Relaxed crystal structures

Ba3Yb2O5Cl2 (I4/mmm), relaxed in r2SCAN+rVV10:
{"group": "I4/mmm", "cell": {"a": 4.344, "c": 24.637}, "sites": [["Ba", "2a", 0, 0, 0], ["Ba", "4e", 0, 0, 0.1617], ["Yb", "4e", 0, 0, 0.4153], ["O", "2b", 0, 0, 0.5], ["O", "8g", 0, 0.5, 0.0952], ["Cl", "4e", 0, 0, 0.2948]]}

BaReO3Cl3 (R3), relaxed in r2SCAN+rVV10:
{"group": "R3", "cell": {"a": 6.777, "c": 13.613}, "sites": [["Ba", "3a", 0, 0, 0.378], ["Re", "3a", 0, 0, 0], ["O", "9b", 0.2201, 0.2351, 0.055], ["Cl", "9b", 0.2938, 0.0124, 0.8824]]}

BaReO3Cl3 (P31c), relaxed in r2SCAN+rVV10:
{"group": "P31c", "cell": {"a": 6.688, "c": 9.679}, "sites": [["Ba", "2b", "1/3", "2/3", 0.528], ["Re", "2b", "1/3", "2/3", -0.0314], ["O", "6c", 0.5725, 0.8925, 0.0436], ["Cl", "6c", 0.6138, 0.6565, 0.7978]]}

BaMoO3Cl2 (P1), relaxed in r2SCAN+rVV10:
{"group": "P1", "cell": {"a": 4.078, "b": 5.913, "c": 6.837, "alpha": 97.41, "beta": 72.98, "gamma": 68.22}, "sites": [["Ba", "1a", 0.104, 0.33, 0.463], ["Mo", "1a", 0.0612, 0.0171, 0.0016], ["O", "1a", 0.7418, 0.305, 0.1946], ["O", "1a", 0.0896, 0.0841, 0.7636], ["O", "1a", 0.4909, 0.9892, 0.0279], ["Cl", "1a", 0.8972, 0.8633, 0.3627], ["Cl", "1a", 0.2924, 0.5585, 0.8421]]}

BaTcO3Cl3 (P31c), relaxed in r2SCAN+rVV10:
{"group": "P31c", "cell": {"a": 6.74, "c": 9.419}, "sites": [["Ba", "2b", "1/3", "2/3", 0.528], ["Tc", "2b", "1/3", "2/3", 0.9793], ["O", "6c", 0.5694, 0.8909, 0.0524], ["Cl", "6c", 0.6174, 0.6631, 0.8016]]}

BaGeO2Te (Pma2), relaxed in r2SCAN+rVV10:
{"group": "Pma2", "cell": {"a": 5.512, "b": 6.63, "c": 6.608}, "sites": [["Ba", "2c", 0.25, 0.2858, 0], ["Ge", "2c", 0.25, 0.8422, 0.3201], ["O", "2a", 0, 0, 0.2275], ["O", "2c", 0.25, 0.6518, 0.1392], ["Te", "2c", 0.25, 0.7661, 0.6866]]}

BaGeO2Te (Ima2), relaxed in r2SCAN+rVV10:
{"group": "Ima2", "cell": {"a": 5.464, "b": 6.672, "c": 13.405}, "sites": [["Ba", "4b", 0.25, 0.2926, 0], ["Ge", "4b", 0.25, 0.8426, 0.1583], ["O", "4a", 0, 0, 0.1122], ["O", "4b", 0.25, 0.6554, 0.0682], ["Te", "4b", 0.25, 0.7562, 0.3374]]}

BaCrO3Cl2 (P1), relaxed in r2SCAN+rVV10:
{"group": "P1", "cell": {"a": 4.775, "b": 5.66, "c": 7.342, "alpha": 105.23, "beta": 70.02, "gamma": 64.04}, "sites": [["Ba", "1a", 0.2, 0.229, 0.37], ["Cr", "1a", 0.1123, 0.1019, 0.9087], ["O", "1a", 0.7873, 0.2546, 0.1607], ["O", "1a", -0.0135, 0.2791, 0.7837], ["O", "1a", 0.4461, 0.0864, 0.9212], ["Cl", "1a", 0.3035, 0.6381, 0.7326], ["Cl", "1a", 0.9075, 0.8275, 0.3641]]}

BaReO3Cl3 (Cm), relaxed in r2SCAN+rVV10:
{"group": "Cm", "cell": {"a": 8.669, "b": 7.683, "c": 5.663, "beta": 113.19}, "sites": [["Ba", "2a", 0.494, 0, 0.409], ["Re", "2a", -0.0265, 0, 0.0381], ["O", "2a", 0.1594, 0, 0.9978], ["O", "4b", -0.0039, 0.1747, 0.2368], ["Cl", "2a", 0.6644, 0, 1.0062], ["Cl", "4b", 0.8376, 0.2074, 0.6725]]}

BaReO3Cl3 (Pmn21), relaxed in r2SCAN+rVV10:
{"group": "Pmn2_1", "cell": {"a": 7.658, "b": 5.667, "c": 8.016}, "sites": [["Ba", "2a", 0, 0.6424, 0.51], ["Re", "2a", 0, 0.9746, -0.01], ["O", "2a", 0, 0.813, 0.1717], ["O", "4b", 0.1752, 0.1583, 0.0119], ["Cl", "2a", 0, 0.1298, 0.6839], ["Cl", "4b", 0.208, 0.6874, 0.8563]]}

BaReO3Cl3 (Pc), relaxed in r2SCAN+rVV10:
{"group": "Pc", "cell": {"a": 5.648, "b": 5.529, "c": 11.123, "beta": 103.08}, "sites": [["Ba", "2a", 0.517, 0.6231, 0.692], ["Re", "2a", 0.0085, 0.9494, 0.0014], ["O", "2a", 0.2348, 0.1391, 0.9785], ["O", "2a", 0.1641, 0.7517, 0.1107], ["O", "2a", 0.851, 0.1282, 0.0816], ["Cl", "2a", 0.6508, 0.661, 0.9806], ["Cl", "2a", 0.0756, 0.67, 0.8351], ["Cl", "2a", 0.714, 0.121, 0.8099]]}

BaReO3Cl3 (P21), relaxed in r2SCAN+rVV10:
{"group": "P2_1", "cell": {"a": 5.71, "b": 10.914, "c": 5.81, "beta": 105.51}, "sites": [["Ba", "2a", 0.8372, 0.754, 0.9976], ["Re", "2a", 0.3215, -0.014, 0.5011], ["O", "2a", 0.2115, 0.0647, 0.705], ["O", "2a", 0.4315, 0.0998, 0.3545], ["O", "2a", 0.5774, 0.9171, 0.6745], ["Cl", "2a", 0.3817, 0.8373, 0.1707], ["Cl", "2a", 0.9265, 0.0245, 0.1807], ["Cl", "2a", 1.0767, 0.805, 0.5543]]}

BaReO3Cl3 (P21), relaxed in r2SCAN:
{"group": "P2_1", "cell": {"a": 5.836, "b": 10.997, "c": 5.85, "beta": 105.23}, "sites": [["Ba", "2a", 0.8273, 0.754, 0.998], ["Re", "2a", 0.3148, 0.983, 0.4959], ["O", "2a", 0.2105, 0.0655, 0.6957], ["O", "2a", 0.4292, 0.0925, 0.3481], ["O", "2a", 0.5596, 0.9119, 0.6708], ["Cl", "2a", 0.3696, 0.8309, 0.1703], ["Cl", "2a", 0.9326, 0.0246, 0.174], ["Cl", "2a", 0.0628, 0.8084, 0.5513]]}

BaReO3Cl3 (Cc), relaxed in r2SCAN+rVV10:
{"group": "Cc", "cell": {"a": 6.919, "b": 9.151, "c": 11.657, "beta": 75.29}, "sites": [["Ba", "4a", 0.998, 0.9035, 0.756], ["Re", "4a", 0.3905, 0.9025, 0.9874], ["O", "4a", 0.3888, 0.7554, 0.0791], ["O", "4a", 0.3498, 0.0472, 0.0836], ["O", "4a", 0.637, 0.9188, 0.9133], ["Cl", "4a", 0.3305, 0.0881, 0.8327], ["Cl", "4a", 0.0146, 0.8906, 0.0291], ["Cl", "4a", 0.3506, 0.7342, 0.8246]]}

BaReO3Cl3 (P1), relaxed in r2SCAN:
{"group": "P1", "cell": {"a": 5.883, "b": 6.165, "c": 5.747, "alpha": 95.31, "beta": 105.61, "gamma": 66.58}, "sites": [["Ba", "1a", 0.681, 0.523, 0.508], ["Re", "1a", -0.0193, -0.0198, -0.014], ["O", "1a", 0.7952, 0.1766, 0.1586], ["O", "1a", 0.0547, 0.1596, 0.8348], ["O", "1a", 0.2607, 0.8306, 0.1943], ["Cl", "1a", 0.1685, 0.6513, 0.6959], ["Cl", "1a", 0.5911, 0.065, 0.6333], ["Cl", "1a", 0.818, 0.6763, 0.058]]}

BaReO3Cl3 (P21), relaxed in r2SCAN:
{"group": "P2_1", "cell": {"a": 5.77, "b": 7.979, "c": 8.153, "beta": 105.75}, "sites": [["Ba", "2a", 0.726, 0.519, 0.7535], ["Re", "2a", 0.0524, 0.0004, 0.7294], ["O", "2a", 0.884, 0.1805, 0.7063], ["O", "2a", 0.2874, 0.0422, 0.905], ["O", "2a", 0.1781, 0.0054, 0.5624], ["Cl", "2a", 0.2142, 0.6919, 0.7603], ["Cl", "2a", 0.8414, 0.8838, 0.935], ["Cl", "2a", 0.6973, 0.8529, 0.5299]]}

BaReO3Cl3 (Cc), relaxed in r2SCAN+rVV10:
{"group": "Cc", "cell": {"a": 8.981, "b": 7.343, "c": 10.88, "beta": 74.31}, "sites": [["Ba", "4a", 0.999, 0.9059, 0.754], ["Re", "4a", 0.9072, 0.3931, 0.9747], ["O", "4a", 0.7166, 0.4407, 0.047], ["O", "4a", -0.0111, 0.3853, 0.0998], ["O", "4a", 0.9752, 0.5927, 0.8986], ["Cl", "4a", 0.1563, 0.2446, 0.8437], ["Cl", "4a", 0.8418, 0.0574, 0.028], ["Cl", "4a", 0.8304, 0.2909, 0.7784]]}

BaReO3Cl3 (P21), relaxed in r2SCAN+rVV10:
{"group": "P2_1", "cell": {"a": 6.058, "b": 10.225, "c": 5.722, "beta": 94.68}, "sites": [["Ba", "2a", 0.7558, 0, 0.0719], ["Re", "2a", 0.321, 0.1538, 0.4832], ["O", "2a", 0.4537, 0.0582, 0.698], ["O", "2a", 0.5271, 0.1912, 0.3051], ["O", "2a", 0.2777, 0.2976, 0.6253], ["Cl", "2a", 0.0604, 0.244, 0.1474], ["Cl", "2a", 0.2692, 0.9477, 0.2311], ["Cl", "2a", 0.9558, 0.074, 0.5939]]}

BaReO3Cl3 (Cc), relaxed in r2SCAN+rVV10:
{"group": "Cc", "cell": {"a": 9.927, "b": 6.65, "c": 11.196, "beta": 104.36}, "sites": [["Ba", "4a", 0, 0.9268, 0], ["Re", "4a", 0.3823, 0.0819, 0.245], ["O", "4a", 0.384, 0.305, 0.3229], ["O", "4a", 0.5117, 0.116, 0.1706], ["O", "4a", 0.4503, 0.9134, 0.36], ["Cl", "4a", 0.3088, 0.7829, 0.1033], ["Cl", "4a", 0.2273, 0.2666, 0.0575], ["Cl", "4a", 0.144, 0.026, 0.2765]]}

BaReO3Cl3 (P21), relaxed in r2SCAN+rVV10:
{"group": "P2_1", "cell": {"a": 5.664, "b": 10.714, "c": 6.087, "beta": 70.61}, "sites": [["Ba", "2a", 0.1657, 0, 1.0017], ["Re", "2a", 0.3406, 0.2462, 0.4855], ["O", "2a", 0.1033, 0.3323, 0.6723], ["O", "2a", 0.4589, 0.1676, 0.6708], ["O", "2a", 0.5656, 0.3554, 0.3563], ["Cl", "2a", 0.6053, 0.0922, 0.1685], ["Cl", "2a", 0.0377, 0.0718, 0.5404], ["Cl", "2a", 0.1757, 0.2899, 0.1541]]}
